Relaxed structures: P-3m1 Mg3Sb2(10-11) on I4/mcm TlInSe2(100)

3 cells of Mg3Sb2(10-11) on 2 of TlInSe2(100), with [01-1-1] along [01-1]; the film is strained by +0.4% and −1.8% in the plane and +1.0% along its normal. The learned potential PET-MAD placed the film on the substrate, for up to three pairs of terminations. DFT then relaxed up to 6 Å on each side of the interface, with the rest of the substrate held and the rest of the film rigid, and the same atoms of each slab alone.

The interface (24 In, 63 Mg, 42 Sb, 48 Se and 24 Tl atoms), relaxed in r2SCAN+rVV10:
201
Lattice="6.8662 8.0701 0 -6.8662 8.0701 0 0 0 61.44" pbc="T T F"
Se -0.007 1.442 6.68
Se -3.443 6.632 6.678
Se 3.423 6.632 6.678
Se -0.007 9.512 6.68
In -5.154 8.079 7.978
In -1.722 8.065 7.974
In 1.712 8.079 7.978
In 5.144 8.065 7.974
Tl -1.722 4.011 8.163
Tl 1.711 4.059 8.165
Tl -1.722 12.081 8.163
Tl 1.711 12.129 8.165
Se -0.002 6.66 9.416
Se -3.433 9.482 9.417
Se 3.433 9.482 9.417
Se -0.002 14.73 9.416
Se 0 2.636 10.686
Se -3.433 5.432 10.686
Se 3.433 5.432 10.686
Se 0 10.707 10.686
In -1.717 4.035 12.079
In 1.717 4.035 12.079
Tl -5.15 8.07 12.079
Tl -1.716 8.07 12.079
Tl 1.716 8.07 12.079
Tl 5.15 8.07 12.079
In -1.716 12.105 12.079
In 1.716 12.105 12.079
Se 0 5.436 13.48
Se -3.433 10.704 13.48
Se 3.433 10.704 13.48
Se 0 13.506 13.48
Se 0 1.401 14.713
Se -3.433 6.669 14.713
Se 3.433 6.669 14.713
Se 0 9.471 14.713
Tl -1.717 4.035 16.114
Tl 1.717 4.035 16.114
In -5.15 8.07 16.114
In -1.716 8.07 16.114
In 1.716 8.07 16.114
In 5.15 8.07 16.114
Tl -1.716 12.105 16.114
Tl 1.716 12.105 16.114
Se 0 6.669 17.515
Se -3.433 9.471 17.515
Se 3.433 9.471 17.515
Se 0 14.739 17.515
Se 0 2.634 18.748
Se -3.433 5.436 18.748
Se 3.433 5.436 18.748
Se 0 10.704 18.748
In -1.717 4.035 20.149
In 1.717 4.035 20.149
Tl -5.15 8.07 20.149
Tl -1.716 8.07 20.149
Tl 1.716 8.07 20.149
Tl 5.15 8.07 20.149
In -1.716 12.105 20.149
In 1.716 12.105 20.149
Se 0 5.436 21.55
Se -3.433 10.704 21.55
Se 3.433 10.704 21.55
Se 0 13.506 21.55
Se 0 1.401 22.783
Se -3.433 6.669 22.783
Se 3.433 6.669 22.783
Se 0 9.471 22.783
Tl -1.717 4.035 24.184
Tl 1.717 4.035 24.184
In -5.15 8.07 24.184
In -1.716 8.07 24.184
In 1.716 8.07 24.184
In 5.15 8.07 24.184
Tl -1.716 12.105 24.184
Tl 1.716 12.105 24.184
Se 0.003 6.706 25.631
Se -3.433 9.428 25.642
Se 3.433 9.444 25.615
Se -0.002 14.775 25.631
Se 3.435 5.417 26.694
Se -0.093 2.541 26.81
Se 0.097 10.612 26.811
Se -3.43 5.519 26.869
In 1.777 3.897 28.048
In -1.772 11.969 28.05
In -1.699 4.067 28.216
Tl 1.767 8.008 28.186
Tl 5.108 8.009 28.185
In 1.705 12.137 28.217
Tl -5.153 8.115 28.288
Tl -1.703 8.116 28.29
Se 0.207 5.429 29.425
Se -0.2 13.501 29.425
Se -3.43 10.677 29.573
Se 3.436 11.006 29.814
Mg 1.042 4.896 31.883
Mg -1.026 12.968 31.885
Mg -3.424 4.635 31.954
Sb 3.441 6.371 32.422
Sb -1.258 6.377 32.677
Sb 1.276 14.447 32.676
Sb 1.101 2.288 33.071
Sb -1.083 10.358 33.07
Mg -3.424 8.349 33.306
Mg 1.135 8.328 33.267
Mg 5.75 8.329 33.267
Sb 3.443 10.268 33.46
Mg -3.424 11.819 33.831
Mg -1.145 3.757 34.052
Mg 1.163 11.826 34.051
Mg 3.442 6.648 35.294
Mg -1.173 6.635 35.474
Mg 1.191 14.705 35.473
Mg 1.151 2.168 36.119
Mg -1.133 10.239 36.118
Sb 1.145 8.1 36.186
Sb 5.74 8.1 36.186
Sb -3.424 8.182 36.221
Mg 3.443 10.202 36.398
Sb 3.442 4.111 36.702
Sb -1.126 4.091 36.88
Sb 1.145 12.161 36.879
Mg -3.424 5.564 37.553
Mg 1.153 5.564 37.553
Mg -1.135 13.634 37.553
Mg -3.422 8.478 38.965
Mg 1.155 8.478 38.965
Mg 5.733 8.478 38.965
Sb 1.152 1.918 39.664
Sb -1.137 9.988 39.664
Sb 3.441 9.988 39.664
Mg -1.134 3.919 40.006
Mg -3.422 11.989 40.006
Mg 1.155 11.989 40.006
Sb -3.421 5.917 40.351
Sb 1.156 5.917 40.351
Sb -1.133 13.988 40.351
Mg -5.713 7.429 41.05
Mg -1.135 7.429 41.05
Mg 3.442 7.429 41.05
Mg 1.155 2.272 42.462
Mg -1.133 10.342 42.462
Mg 3.444 10.342 42.462
Sb -1.137 3.782 43.16
Sb -3.425 11.852 43.16
Sb 1.152 11.852 43.16
Mg -3.422 5.784 43.503
Mg 1.155 5.784 43.503
Mg -1.134 13.854 43.503
Sb -5.71 7.782 43.847
Sb -1.133 7.782 43.847
Sb 3.445 7.782 43.847
Mg -3.424 9.293 44.546
Mg 1.153 9.293 44.546
Mg 5.731 9.293 44.546
Mg -1.133 4.137 45.958
Mg 3.444 4.137 45.958
Mg 1.155 12.207 45.958
Sb -3.425 5.647 46.657
Sb 1.152 5.647 46.657
Sb -1.136 13.717 46.657
Mg -5.711 7.648 46.999
Mg -1.134 7.648 46.999
Mg 3.444 7.648 46.999
Sb -1.133 1.576 47.344
Sb -3.421 9.646 47.344
Sb 1.156 9.646 47.344
Mg 1.153 3.088 48.042
Mg -1.135 11.158 48.042
Mg 3.442 11.158 48.042
Mg -3.422 6.001 49.454
Mg 1.155 6.001 49.454
Mg -1.134 14.071 49.454
Sb -5.714 7.511 50.153
Sb -1.137 7.511 50.153
Sb 3.441 7.511 50.153
Mg -1.131 1.378 50.663
Mg -3.42 9.448 50.663
Mg 1.158 9.448 50.663
Sb 1.156 3.456 50.819
Sb -1.133 11.526 50.819
Sb 3.445 11.526 50.819
Mg -1.131 4.98 51.567
Mg 3.446 4.98 51.567
Mg 1.157 13.05 51.567
Mg -5.708 7.892 52.941
Mg -1.13 7.892 52.941
Mg 3.447 7.892 52.941
Mg 1.157 3.227 53.71
Mg -1.132 11.297 53.71
Mg 3.445 11.297 53.71
Sb -3.421 9.353 53.781
Sb 1.156 9.353 53.781
Sb 5.734 9.353 53.781
Sb -1.13 5.229 54.409
Sb 3.448 5.229 54.409
Sb 1.159 13.299 54.409
Mg -3.42 6.744 54.787
Mg 1.157 6.744 54.787
Mg 5.735 6.744 54.787

The strained slab of P-3m1 Mg3Sb2(10-11) alone (63 Mg and 42 Sb atoms), relaxed in r2SCAN+rVV10:
105
Lattice="6.8662 8.0701 0 -6.8662 8.0701 0 0 0 35.84" pbc="T T F"
Mg -3.425 4.865 6.618
Mg 1.152 4.864 6.619
Mg -1.137 12.934 6.619
Sb -1.136 6.371 7.001
Sb 3.441 6.371 7.002
Sb 1.152 14.441 7.001
Sb 1.153 2.262 7.622
Sb -1.136 10.332 7.622
Sb 3.441 10.333 7.621
Mg -3.425 8.375 7.71
Mg 1.153 8.374 7.71
Mg 5.73 8.375 7.71
Mg -1.136 3.71 8.48
Mg -3.425 11.779 8.481
Mg 1.152 11.779 8.48
Mg -1.135 6.622 9.841
Mg 3.443 6.622 9.841
Mg 1.154 14.692 9.841
Sb -3.424 8.127 10.594
Sb 1.154 8.128 10.594
Sb 5.731 8.128 10.594
Mg 1.154 2.147 10.746
Mg -1.134 10.217 10.746
Mg 3.443 10.217 10.744
Sb -1.135 4.106 11.271
Sb 3.443 4.106 11.272
Sb 1.154 12.176 11.271
Mg -3.424 5.583 11.96
Mg 1.154 5.583 11.96
Mg -1.135 13.653 11.96
Mg -3.422 8.497 13.372
Mg 1.155 8.497 13.372
Mg 5.733 8.497 13.372
Sb 1.152 1.937 14.071
Sb -1.136 10.007 14.071
Sb 3.441 10.007 14.071
Mg -1.133 3.938 14.413
Mg -3.422 12.008 14.413
Mg 1.155 12.008 14.413
Sb -3.421 5.936 14.758
Sb 1.156 5.936 14.758
Sb -1.132 14.006 14.758
Mg -5.713 7.448 15.456
Mg -1.135 7.448 15.456
Mg 3.442 7.448 15.456
Mg 1.155 2.291 16.868
Mg -1.133 10.361 16.868
Mg 3.444 10.361 16.868
Sb -1.136 3.801 17.567
Sb -3.425 11.871 17.567
Sb 1.152 11.871 17.567
Mg -3.422 5.803 17.909
Mg 1.155 5.803 17.909
Mg -1.133 13.873 17.909
Sb -5.71 7.801 18.254
Sb -1.132 7.801 18.254
Sb 3.445 7.801 18.254
Mg -3.424 9.312 18.953
Mg 1.154 9.312 18.953
Mg 5.731 9.312 18.953
Mg -1.133 4.156 20.365
Mg 3.444 4.156 20.365
Mg 1.155 12.226 20.365
Sb -3.425 5.666 21.063
Sb 1.152 5.666 21.063
Sb -1.136 13.736 21.063
Mg -5.711 7.667 21.406
Mg -1.133 7.667 21.406
Mg 3.444 7.667 21.406
Sb -1.132 1.595 21.75
Sb -3.421 9.665 21.75
Sb 1.156 9.665 21.75
Mg 1.154 3.107 22.449
Mg -1.135 11.177 22.449
Mg 3.442 11.177 22.449
Mg -3.422 6.02 23.861
Mg 1.155 6.02 23.861
Mg -1.133 14.09 23.861
Sb -5.714 7.53 24.56
Sb -1.136 7.53 24.56
Sb 3.441 7.53 24.56
Mg -1.131 1.397 25.069
Mg -3.419 9.467 25.069
Mg 1.158 9.467 25.069
Sb 1.156 3.475 25.226
Sb -1.132 11.545 25.226
Sb 3.445 11.545 25.226
Mg -1.131 4.999 25.974
Mg 3.446 4.999 25.974
Mg 1.158 13.069 25.974
Mg -5.708 7.911 27.347
Mg -1.13 7.911 27.347
Mg 3.447 7.911 27.347
Mg 1.157 3.246 28.117
Mg -1.132 11.316 28.117
Mg 3.445 11.316 28.117
Sb -3.421 9.372 28.188
Sb 1.156 9.372 28.188
Sb 5.734 9.372 28.188
Sb -1.13 5.248 28.815
Sb 3.448 5.248 28.815
Sb 1.159 13.318 28.815
Mg -3.42 6.762 29.194
Mg 1.157 6.762 29.194
Mg 5.735 6.762 29.194
